Relaxed structures from a DFT study of interstitial H next to interstitial H in La2O3 (P-3m1); at a 4-fold site of O

They can include metastable forms, forms that only their symmetry keeps from distorting, and reference structures, such as a clean host or a free molecule. Many lattices were held, and may come from another functional. Learned potentials proposed many of the starting structures, and made any amorphous part.

A supercell with the defect (2 H, 28 La and 42 O atoms, charge +2), relaxed in r2SCAN:
72
Lattice="9.8381 -3.408 0 1.9676 -10.224 -6.127 -1.9676 10.224 -6.127" pbc="T T T"
O 9.619 -3.308 -12.174
La 7.827 -4.557 -10.689
La 2.034 -1.115 -10.66
La 5.929 -1.106 -10.733
La -0.02 2.308 -10.729
O 9.857 -5.67 -10.138
O 3.935 -2.299 -10.115
O 7.875 -2.282 -10.072
O 1.969 1.126 -10.132
O 5.938 1.155 -10.041
O 5.927 -7.938 -8.301
O 9.867 -7.949 -8.29
O 3.944 -4.568 -8.295
O 7.857 -4.547 -8.266
O 5.898 -1.152 -8.292
O 0.001 2.247 -8.318
O 7.882 2.224 -8.301
O 3.932 2.274 -8.305
O 1.979 -1.142 -8.239
La 9.821 -5.692 -7.673
La 3.961 -2.309 -7.653
La 1.977 1.154 -7.661
La 7.6 4.401 -7.699
La 7.889 -9.071 -7.606
La 1.987 -5.717 -7.622
La 5.893 -5.689 -7.595
La 7.87 -2.261 -7.624
La 5.886 1.101 -7.624
La -0.011 4.47 -7.641
La 3.877 4.545 -7.635
H -0.099 7.421 -6.485
O 3.956 -6.871 -6.208
O 5.878 3.408 -6.191
O 3.907 6.854 -6.175
O 9.848 -10.216 -6.116
O 6.11 -10.123 -6.108
O 7.9 -6.802 -6.101
O 1.994 -3.391 -6.09
O 5.829 -3.372 -6.075
O 0.02 0.008 -6.102
O 3.914 -0.012 -6.116
O 7.873 -0.018 -6.136
O 1.965 3.324 -6.1
O 0.002 6.56 -6.013
La 1.94 -1.151 -4.843
La 5.949 -7.941 -4.602
La 9.854 -7.949 -4.628
La 3.915 -4.471 -4.564
La 7.846 -4.529 -4.637
La 5.868 -1.133 -4.626
La 0.024 2.214 -4.579
La 3.918 2.225 -4.611
La 7.858 2.208 -4.567
La 1.991 5.613 -4.571
O 1.986 -5.68 -3.958
O 5.866 -5.656 -3.965
O 7.853 -2.26 -3.973
O 5.892 1.135 -3.967
O 9.872 -5.643 -3.913
O 0.007 4.493 -3.934
O 3.936 4.507 -3.944
O 3.81 -2.173 -3.828
O 2 0.977 -3.832
O 7.799 -4.523 -2.204
O 5.905 -1.113 -2.198
O 3.899 -4.503 -2.119
O 0.032 2.22 -2.139
La 4.052 -2.233 -1.454
La 7.832 -2.239 -1.545
La 2.068 1.222 -1.462
O 1.766 -1.266 -1.056
H 0.505 -0.405 -0.365

A supercell with the defect (2 H, 28 La and 42 O atoms, charge +2), relaxed in HSE06:
72
Lattice="9.8381 -3.408 0 1.9676 -10.224 -6.127 -1.9676 10.224 -6.127" pbc="T T T"
O 9.592 -3.301 -12.173
La 7.827 -4.554 -10.676
La 5.926 -1.098 -10.727
La -0.029 2.307 -10.72
La 2.033 -1.116 -10.647
O 9.854 -5.669 -10.133
O 3.93 -2.3 -10.12
O 7.865 -2.281 -10.067
O 1.966 1.124 -10.138
O 5.941 1.161 -10.038
O 5.925 -7.939 -8.308
O 9.87 -7.949 -8.287
O 3.942 -4.57 -8.299
O 7.854 -4.545 -8.267
O 5.893 -1.146 -8.296
O -0.003 2.247 -8.322
O 7.885 2.23 -8.31
O 3.929 2.274 -8.31
O 1.978 -1.141 -8.236
La 9.817 -5.692 -7.682
La 3.963 -2.312 -7.663
La 1.975 1.158 -7.672
La 7.604 4.405 -7.706
La -0.015 4.469 -7.654
La 7.887 -9.072 -7.613
La 1.988 -5.728 -7.632
La 5.889 -5.695 -7.608
La 7.863 -2.254 -7.634
La 5.892 1.109 -7.635
La 3.882 4.545 -7.65
H -0.098 7.396 -6.459
O 3.958 -6.891 -6.236
O 5.891 3.419 -6.217
O 3.896 6.869 -6.194
O 9.85 -10.218 -6.113
O 6.133 -10.111 -6.11
O 7.897 -6.8 -6.103
O 2.004 -3.377 -6.077
O 5.812 -3.359 -6.075
O 0.027 0.008 -6.098
O 3.907 -0.01 -6.107
O 7.869 -0.013 -6.148
O 1.963 3.309 -6.098
O -0.001 6.528 -6.009
La 1.942 -1.152 -4.854
La 5.952 -7.943 -4.596
La 9.857 -7.946 -4.621
La 3.913 -4.458 -4.55
La 7.846 -4.532 -4.628
La 5.863 -1.131 -4.619
La 0.025 2.204 -4.572
La 3.911 2.218 -4.604
La 7.862 2.203 -4.555
La 1.985 5.607 -4.562
O 1.988 -5.682 -3.963
O 5.863 -5.655 -3.969
O 7.848 -2.262 -3.977
O 5.894 1.139 -3.971
O 3.936 4.508 -3.952
O 9.872 -5.642 -3.914
O 0.007 4.484 -3.927
O 3.808 -2.171 -3.818
O 2 0.974 -3.828
O 7.8 -4.526 -2.212
O 5.904 -1.11 -2.203
O 3.899 -4.505 -2.12
O 0.028 2.214 -2.144
La 7.825 -2.242 -1.558
La 4.059 -2.236 -1.453
La 2.067 1.225 -1.466
O 1.762 -1.272 -1.008
H 0.486 -0.397 -0.34

A supercell with the defect (2 H, 28 La and 42 O atoms, charge +2), relaxed in PBEsol:
72
Lattice="9.8381 -3.408 0 1.9676 -10.224 -6.127 -1.9676 10.224 -6.127" pbc="T T T"
O 9.594 -3.305 -12.177
La 7.83 -4.553 -10.675
La 5.925 -1.095 -10.728
La -0.033 2.3 -10.722
La 2.031 -1.118 -10.635
O 9.851 -5.672 -10.117
O 3.935 -2.301 -10.108
O 7.864 -2.283 -10.059
O 1.967 1.126 -10.128
O 5.942 1.16 -10.034
O 9.874 -7.953 -8.288
O 5.924 -7.943 -8.314
O 3.941 -4.573 -8.301
O 7.853 -4.544 -8.264
O 5.894 -1.144 -8.295
O -0.006 2.247 -8.324
O 7.885 2.229 -8.319
O 3.931 2.272 -8.314
O 1.977 -1.142 -8.228
La 9.813 -5.697 -7.677
La 3.967 -2.314 -7.658
La 1.975 1.163 -7.669
La 7.595 4.403 -7.709
La -0.014 4.474 -7.653
La 3.88 4.542 -7.653
La 7.887 -9.073 -7.613
La 1.99 -5.734 -7.631
La 5.888 -5.702 -7.609
La 7.863 -2.251 -7.631
La 5.894 1.11 -7.632
H -0.104 7.437 -6.458
O 3.956 -6.905 -6.26
O 7.875 -0.006 -6.154
O 5.888 3.421 -6.229
O 3.895 6.871 -6.203
O 9.852 -10.226 -6.11
O 6.146 -10.11 -6.103
O 7.894 -6.808 -6.111
O 2.007 -3.378 -6.069
O 5.803 -3.353 -6.07
O 0.028 0.015 -6.092
O 3.905 -0.008 -6.099
O 1.965 3.314 -6.105
O 0.001 6.537 -6.01
La 1.94 -1.147 -4.867
La 5.955 -7.948 -4.599
La 9.86 -7.947 -4.624
La 7.841 -4.53 -4.634
La 3.911 -4.449 -4.552
La 5.858 -1.13 -4.618
La 0.023 2.203 -4.578
La 3.91 2.216 -4.605
La 7.87 2.203 -4.556
La 1.983 5.609 -4.564
O 1.99 -5.684 -3.962
O 5.859 -5.66 -3.974
O 7.846 -2.261 -3.977
O 5.896 1.141 -3.969
O 9.867 -5.642 -3.919
O 0.01 4.484 -3.925
O 3.937 4.508 -3.946
O 3.805 -2.167 -3.815
O 1.997 0.98 -3.831
O 7.794 -4.527 -2.226
O 5.903 -1.112 -2.206
O 0.025 2.215 -2.155
O 3.902 -4.502 -2.13
La 7.826 -2.246 -1.557
La 2.06 1.231 -1.466
La 4.062 -2.24 -1.448
O 1.756 -1.274 -0.973
H 0.515 -0.422 -0.338

A supercell with the defect (2 H, 28 La and 42 O atoms, charge +2), relaxed in RPBE:
72
Lattice="9.8381 -3.408 0 1.9676 -10.224 -6.127 -1.9676 10.224 -6.127" pbc="T T T"
O 9.61 -3.307 -12.173
La 7.827 -4.556 -10.686
La 2.033 -1.116 -10.657
La 5.929 -1.106 -10.733
La -0.02 2.307 -10.728
O 9.855 -5.67 -10.135
O 3.935 -2.299 -10.118
O 7.872 -2.282 -10.068
O 1.97 1.126 -10.136
O 5.94 1.155 -10.042
O 5.931 -7.936 -8.301
O 9.869 -7.949 -8.285
O 3.943 -4.568 -8.293
O 7.856 -4.546 -8.258
O 5.896 -1.151 -8.288
O 0.002 2.245 -8.315
O 7.885 2.223 -8.303
O 3.932 2.275 -8.302
O 1.978 -1.142 -8.242
La 9.821 -5.692 -7.671
La 3.96 -2.31 -7.651
La 1.979 1.153 -7.659
La 7.597 4.401 -7.702
La 7.89 -9.071 -7.604
La 1.988 -5.722 -7.621
La 5.892 -5.689 -7.592
La 7.869 -2.257 -7.621
La 5.889 1.102 -7.623
La -0.011 4.469 -7.642
La 3.878 4.546 -7.635
H -0.1 7.42 -6.487
O 3.956 -6.876 -6.215
O 5.881 3.412 -6.194
O 3.908 6.854 -6.176
O 9.85 -10.22 -6.116
O 6.115 -10.121 -6.11
O 7.902 -6.802 -6.099
O 1.997 -3.388 -6.086
O 5.821 -3.368 -6.072
O 0.026 0.007 -6.098
O 3.912 -0.011 -6.114
O 7.873 -0.016 -6.142
O 1.966 3.321 -6.097
O -0.002 6.551 -6.011
La 1.938 -1.15 -4.837
La 5.951 -7.942 -4.602
La 9.855 -7.948 -4.631
La 3.915 -4.466 -4.564
La 7.846 -4.531 -4.64
La 5.866 -1.134 -4.629
La 0.026 2.212 -4.581
La 3.916 2.224 -4.613
La 7.859 2.208 -4.566
La 1.991 5.612 -4.571
O 1.988 -5.681 -3.963
O 5.864 -5.657 -3.971
O 7.852 -2.259 -3.981
O 5.893 1.136 -3.972
O 9.872 -5.643 -3.914
O 0.008 4.49 -3.933
O 3.937 4.507 -3.947
O 3.808 -2.171 -3.823
O 2.003 0.977 -3.829
O 7.797 -4.522 -2.209
O 5.906 -1.11 -2.2
O 3.899 -4.503 -2.118
O 0.032 2.217 -2.141
La 4.055 -2.232 -1.454
La 7.831 -2.239 -1.548
La 2.071 1.225 -1.462
O 1.768 -1.264 -1.066
H 0.505 -0.406 -0.367
